Relaxed surfaces of Ti3TaN4 (Pm-3m)

Miller indices refer to the conventional cell with roughly a = 4.3 Å. A slab's termination, or an adsorbate's site, needn't be the most stable one. Unless it was free, the lattice is the bulk crystal's, which may come from another functional.

A (100) slab with N added as an adsorbate (17 N, 4 Ta and 12 Ti atoms), relaxed in r2SCAN with the first 16 atoms held:
33
Lattice="4.2803 4.2803 0 -4.2803 4.2803 0 0 0 21.3204" pbc="T T F"
N 0 0 6.143
N 0 4.28 6.143
N -2.14 2.14 6.173
N 2.14 2.14 6.173
Ti 0 2.14 6.311
Ti -2.14 4.28 6.311
Ti 2.14 4.28 6.311
Ti 0 6.42 6.311
Ta 0 0 8.34
Ti -2.14 2.14 8.34
N 0 2.14 8.34
Ti 2.14 2.14 8.34
N -2.14 4.28 8.34
Ta 0 4.28 8.34
N 2.14 4.28 8.34
N 0 6.42 8.34
N 0 0 10.495
N -2.14 2.14 10.498
Ti 0 2.054 10.46
N 2.14 2.14 10.498
Ti -2.226 4.28 10.46
N 0 4.28 10.538
Ti 2.226 4.28 10.46
Ti 0 6.506 10.46
Ti -2.14 2.14 12.499
Ti 2.14 2.14 12.499
Ta 0 4.28 12.495
N 0 2.172 12.637
N -2.109 4.28 12.637
N 2.109 4.28 12.637
N 0 6.389 12.637
Ta 0 0 13.174
N 0 0 14.893

A (100) slab with N added as an adsorbate (17 N, 4 Ta and 12 Ti atoms), relaxed in r2SCAN with the first 16 atoms held:
33
Lattice="4.2803 4.2803 0 -4.2803 4.2803 0 0 0 21.3204" pbc="T T F"
N 0 0 6.143
N 0 4.28 6.143
N -2.14 2.14 6.173
N 2.14 2.14 6.173
Ti 0 2.14 6.311
Ti -2.14 4.28 6.311
Ti 2.14 4.28 6.311
Ti 0 6.42 6.311
Ta 0 0 8.34
Ti -2.14 2.14 8.34
N 0 2.14 8.34
Ti 2.14 2.14 8.34
N -2.14 4.28 8.34
Ta 0 4.28 8.34
N 2.14 4.28 8.34
N 0 6.42 8.34
Ti 0.061 2.101 10.43
Ti -2.18 4.341 10.43
N 2.145 2.145 10.527
Ti 2.183 4.218 10.472
N 0.011 4.291 10.487
N 2.132 6.412 10.478
Ti -0.062 6.463 10.472
N 4.277 4.277 10.599
Ti -2.125 2.156 12.426
N -0.095 2.231 12.459
N -2.05 4.185 12.459
Ta 0.048 4.328 12.467
N 2.133 4.274 12.784
N -0.007 6.413 12.784
Ta 4.274 4.274 12.853
Ti 1.931 1.931 13.035
N 0.946 0.946 14.253

A (100) slab (16 N, 4 Ta and 12 Ti atoms), relaxed in r2SCAN with the first 16 atoms held:
32
Lattice="4.2803 4.2803 0 -4.2803 4.2803 0 0 0 21.3204" pbc="T T F"
N 0 0 6.143
N 0 4.28 6.143
N -2.14 2.14 6.173
N 2.14 2.14 6.173
Ti 0 2.14 6.311
Ti -2.14 4.28 6.311
Ti 2.14 4.28 6.311
Ti 0 6.42 6.311
Ta 0 0 8.34
Ti -2.14 2.14 8.34
N 0 2.14 8.34
Ti 2.14 2.14 8.34
N -2.14 4.28 8.34
Ta 0 4.28 8.34
N 2.14 4.28 8.34
N 0 6.42 8.34
N 0 0 10.492
N -2.14 2.14 10.485
Ti 0 2.14 10.515
N 2.14 2.14 10.485
Ti -2.141 4.28 10.515
N 0 4.28 10.493
Ti 2.141 4.28 10.515
Ti 0 6.421 10.515
Ta 0 0 12.517
Ti -2.14 2.14 12.488
Ti 2.14 2.14 12.488
Ta 0 4.28 12.517
N 0 2.14 12.735
N -2.14 4.28 12.735
N 2.14 4.28 12.735
N 0 6.42 12.735

A (100) slab with O added as an adsorbate (16 N, 1 O, 4 Ta and 12 Ti atoms), relaxed in r2SCAN with the first 16 atoms held:
33
Lattice="4.2803 4.2803 0 -4.2803 4.2803 0 0 0 21.3204" pbc="T T F"
N 0 0 6.143
N 0 4.28 6.143
N -2.14 2.14 6.173
N 2.14 2.14 6.173
Ti 0 2.14 6.311
Ti -2.14 4.28 6.311
Ti 2.14 4.28 6.311
Ti 0 6.42 6.311
Ta 0 0 8.34
Ti -2.14 2.14 8.34
N 0 2.14 8.34
Ti 2.14 2.14 8.34
N -2.14 4.28 8.34
Ta 0 4.28 8.34
N 2.14 4.28 8.34
N 0 6.42 8.34
N 0 0 10.527
N -2.14 2.14 10.479
Ti 0 2.08 10.469
N 2.14 2.14 10.479
Ti -2.2 4.28 10.469
N 0 4.28 10.522
Ti 2.2 4.28 10.469
Ti 0 6.481 10.469
Ti -2.14 2.141 12.478
Ti 2.139 2.14 12.478
Ta 0 4.28 12.485
N 0 2.145 12.652
N -2.135 4.28 12.652
N 2.134 4.28 12.652
N 0 6.414 12.652
Ta 4.28 4.279 13.093
O 4.279 4.279 14.817

A (100) slab with O added as an adsorbate (16 N, 1 O, 4 Ta and 12 Ti atoms), relaxed in r2SCAN with the first 16 atoms held:
33
Lattice="4.2803 4.2803 0 -4.2803 4.2803 0 0 0 21.3204" pbc="T T F"
N 0 2.14 6.112
N -2.14 4.28 6.112
N 2.14 4.28 6.112
N 0 6.42 6.112
Ta 0 0 6.321
Ti -2.14 2.14 6.349
Ti 2.14 2.14 6.349
Ta 0 4.28 6.321
N 0 0 8.34
N -2.14 2.14 8.34
Ti 0 2.14 8.34
N 2.14 2.14 8.34
Ti -2.14 4.28 8.34
N 0 4.28 8.34
Ti 2.14 4.28 8.34
Ti 0 6.42 8.34
Ta 0 0.047 10.516
Ti -2.101 2.14 10.472
N 0 2.14 10.491
Ti 2.101 2.14 10.472
Ta 0 4.233 10.516
N -2.14 4.28 10.49
N 2.14 4.28 10.49
N 0 6.42 10.525
Ti -2.14 4.28 12.529
Ti 2.141 4.28 12.529
Ti 0 6.42 12.53
N 0.001 4.291 12.637
N -2.113 6.42 12.62
N 2.114 6.42 12.62
N 0.001 8.55 12.637
Ti 0.001 2.14 13.163
O 0.002 2.14 14.782

A (100) slab with Cl added as an adsorbate (1 Cl, 16 N, 4 Ta and 12 Ti atoms), relaxed in r2SCAN with the first 16 atoms held:
33
Lattice="4.2803 4.2803 0 -4.2803 4.2803 0 0 0 21.3204" pbc="T T F"
N 0 0 6.143
N 0 4.28 6.143
N -2.14 2.14 6.173
N 2.14 2.14 6.173
Ti 0 2.14 6.311
Ti -2.14 4.28 6.311
Ti 2.14 4.28 6.311
Ti 0 6.42 6.311
Ta 0 0 8.34
Ti -2.14 2.14 8.34
N 0 2.14 8.34
Ti 2.14 2.14 8.34
N -2.14 4.28 8.34
Ta 0 4.28 8.34
N 2.14 4.28 8.34
N 0 6.42 8.34
N 0 0 10.515
N -2.139 2.142 10.492
Ti 0.001 2.104 10.502
N 2.142 2.142 10.492
Ti -2.177 4.281 10.502
N 0.001 4.281 10.501
Ti 2.177 4.282 10.502
Ti 0.001 6.457 10.502
Ti -2.139 2.141 12.502
Ti 2.141 2.141 12.502
Ta 0.001 4.281 12.501
Ta 0.001 0.001 12.709
N 0.001 2.157 12.668
N -2.123 4.281 12.668
N 2.125 4.281 12.668
N 0.001 6.405 12.668
Cl 0.001 0.001 15.101

A (100) slab with Cl added as an adsorbate (1 Cl, 16 N, 4 Ta and 12 Ti atoms), relaxed in r2SCAN with the first 16 atoms held:
33
Lattice="4.2803 4.2803 0 -4.2803 4.2803 0 0 0 21.3204" pbc="T T F"
N 0 2.14 6.112
N -2.14 4.28 6.112
N 2.14 4.28 6.112
N 0 6.42 6.112
Ta 0 0 6.321
Ti -2.14 2.14 6.349
Ti 2.14 2.14 6.349
Ta 0 4.28 6.321
N 0 0 8.34
N -2.14 2.14 8.34
Ti 0 2.14 8.34
N 2.14 2.14 8.34
Ti -2.14 4.28 8.34
N 0 4.28 8.34
Ti 2.14 4.28 8.34
Ti 0 6.42 8.34
Ta 0 0.02 10.531
Ti -2.121 2.14 10.465
N 0 2.14 10.535
Ti 2.121 2.14 10.465
N -2.14 4.28 10.494
Ta 0 4.26 10.531
N 2.14 4.28 10.494
N 0 6.42 10.496
Ti -2.14 4.28 12.541
Ti 2.14 4.28 12.541
Ti 0 6.42 12.519
N -2.127 6.42 12.609
N 2.127 6.42 12.609
N 0 4.288 12.662
N 0 8.553 12.662
Ti 0 2.14 12.813
Cl 0 2.14 15.104

A (100) slab with S added as an adsorbate (16 N, 1 S, 4 Ta and 12 Ti atoms), relaxed in r2SCAN with the first 16 atoms held:
33
Lattice="4.2803 4.2803 0 -4.2803 4.2803 0 0 0 21.3204" pbc="T T F"
N 0 0 6.143
N 0 4.28 6.143
N -2.14 2.14 6.173
N 2.14 2.14 6.173
Ti 0 2.14 6.311
Ti -2.14 4.28 6.311
Ti 2.14 4.28 6.311
Ti 0 6.42 6.311
Ta 0 0 8.34
Ti -2.14 2.14 8.34
N 0 2.14 8.34
Ti 2.14 2.14 8.34
N -2.14 4.28 8.34
Ta 0 4.28 8.34
N 2.14 4.28 8.34
N 0 6.42 8.34
N 0 0 10.536
N -2.14 2.14 10.483
Ti 0 2.079 10.469
N 2.14 2.14 10.483
Ti -2.201 4.28 10.469
N 0 4.28 10.52
Ti 2.202 4.28 10.469
Ti 0 6.482 10.469
Ti -2.14 2.14 12.488
Ti 2.14 2.14 12.488
Ta 0 4.28 12.484
N 0 2.144 12.639
N -2.137 4.28 12.639
N 2.135 4.28 12.64
N 0 6.416 12.64
Ta 0 0 13.063
S 0 0.001 15.241

A (100) slab with S added as an adsorbate (16 N, 1 S, 4 Ta and 12 Ti atoms), relaxed in r2SCAN with the first 16 atoms held:
33
Lattice="4.2803 4.2803 0 -4.2803 4.2803 0 0 0 21.3204" pbc="T T F"
N 0 2.14 6.112
N -2.14 4.28 6.112
N 2.14 4.28 6.112
N 0 6.42 6.112
Ta 0 0 6.321
Ti -2.14 2.14 6.349
Ti 2.14 2.14 6.349
Ta 0 4.28 6.321
N 0 0 8.34
N -2.14 2.14 8.34
Ti 0 2.14 8.34
N 2.14 2.14 8.34
Ti -2.14 4.28 8.34
N 0 4.28 8.34
Ti 2.14 4.28 8.34
Ti 0 6.42 8.34
Ta 0 0.048 10.508
Ti -2.101 2.14 10.468
N 0 2.14 10.5
Ti 2.102 2.14 10.468
Ta 0 4.232 10.508
N -2.14 4.281 10.495
N 2.14 4.28 10.495
N 0 6.42 10.524
Ti -2.138 4.278 12.542
Ti 2.142 4.282 12.542
Ti 0 6.42 12.527
N 0.001 4.29 12.625
N -2.117 6.42 12.604
N 2.121 6.42 12.609
N 0.001 8.551 12.625
Ti 0.004 2.14 13.112
S 0.015 2.14 15.213
